Relaxed surfaces of ThTeI2 (C2/m)

Miller indices refer to the conventional cell with roughly a = 14.6 Å, b = 4.2 Å, c = 9.8 Å, beta = 91.0°. A slab's termination, or an adsorbate's site, needn't be the most stable one. Unless it was free, the lattice is the bulk crystal's, which may come from another functional.

A (100) slab (8 I, 4 Te and 4 Th atoms), relaxed in r2SCAN+rVV10:
16
Lattice="4.3386 0 0 0 9.811 0 0 0 27.5572" pbc="T T F"
I 0 2.373 7.809
Te 2.169 9.072 8.723
I 2.169 5.453 8.786
Th 2.169 2.134 10.141
Th 0 7.462 10.29
I 0 4.144 11.646
Te 0 0.524 11.709
I 2.169 7.223 12.621
I 2.169 2.445 14.936
Te 0 9.144 15.849
I 0 5.524 15.911
Th 0 2.206 17.267
Th 2.169 7.533 17.417
Te 2.169 0.596 18.834
I 2.169 4.215 18.771
I 0 7.295 19.748

A (401) slab (16 I, 8 Te and 8 Th atoms), relaxed in r2SCAN+rVV10:
32
Lattice="4.3386 0 0 -2.1693 20.9432 0 0 0 31.8468" pbc="T T F"
I 2.168 19.001 8.097
Te -0.001 16.193 9.882
Th -0.001 19.331 10.454
I -0.001 0.801 10.823
I -0.001 12.748 11.027
I 2.168 9.482 11.108
Th 2.168 15.12 11.864
Te 2.168 18.271 12.406
Te 0 6.846 13.049
Th -0.001 10.033 13.385
I 2.169 12.419 14.137
I -0.001 15.591 14.159
I 0 3.475 14.355
I 2.17 0.272 14.499
Th 2.169 5.874 15.078
Te 2.168 9.056 15.407
Te 2.17 18.621 16.44
Th 0 0.86 16.769
I -0.001 6.462 17.348
I 2.17 3.258 17.492
I 0.001 12.086 17.688
I 2.17 15.258 17.71
Th 0.001 17.644 18.462
Te 0 20.831 18.798
Te 2.171 9.406 19.44
Th 2.17 12.557 19.983
I 2.17 18.195 20.739
I 0.001 14.929 20.82
I 2.17 5.932 21.024
Th 0.001 8.346 21.393
Te 0.001 11.484 21.964
I 2.171 8.676 23.75

A (40-1) slab (16 I, 8 Te and 8 Th atoms), relaxed in r2SCAN+rVV10:
32
Lattice="4.3386 0 0 2.1693 20.8087 0 0 0 31.2978" pbc="T T F"
I 4.338 6.591 8.259
Te 4.338 10.312 9.031
I 2.169 13.54 9.252
Th 2.169 8.299 9.99
I 4.338 16.099 11.2
Th 4.338 12.515 11.356
I 4.338 7.144 12.074
Te 2.169 10.466 12.309
Te 4.338 19.532 12.349
I 4.338 1.984 12.543
Th 2.169 17.489 13.284
I 2.169 13.904 13.444
I 2.169 4.519 14.546
Th 2.169 0.953 14.655
I 4.338 16.474 15.395
Te 2.169 19.713 15.581
Te 2.17 7.94 15.717
I 4.339 11.18 15.902
Th 4.339 5.892 16.642
I 4.339 2.326 16.752
I 2.17 13.749 17.854
Th 2.17 10.164 18.014
I 2.17 4.861 18.755
Te 4.339 8.121 18.949
Te 2.17 17.187 18.988
I 4.339 20.509 19.224
Th 4.339 15.139 19.941
I 4.339 11.554 20.097
Th 2.17 19.354 21.308
I 2.17 14.113 22.046
Te 4.339 17.341 22.267
I 2.17 0.254 23.039

A (100) slab (12 I, 6 Te and 6 Th atoms), relaxed in r2SCAN+rVV10 with the first 8 atoms held:
24
Lattice="4.3386 0 0 0 9.811 0 0 0 34.6832" pbc="T T F"
I 2.169 2.445 14.936
Te 0 9.144 15.849
I 0 5.524 15.912
Th 0 2.206 17.266
Th 2.169 7.533 17.417
Te 2.169 0.596 18.834
I 2.169 4.215 18.771
I 0 7.295 19.747
I 0 2.367 7.899
Te 2.169 9.066 8.818
I 2.169 5.449 8.877
Th 2.169 2.132 10.233
Th 0 7.455 10.382
I 0 4.147 11.73
Te 0 0.52 11.797
I 2.169 7.221 12.711
I 0 2.519 21.972
Te 2.169 9.219 22.886
I 2.169 5.592 22.953
Th 2.169 2.285 24.302
Th 0 7.608 24.451
I 0 4.291 25.806
Te 0 0.674 25.865
I 2.169 7.372 26.784
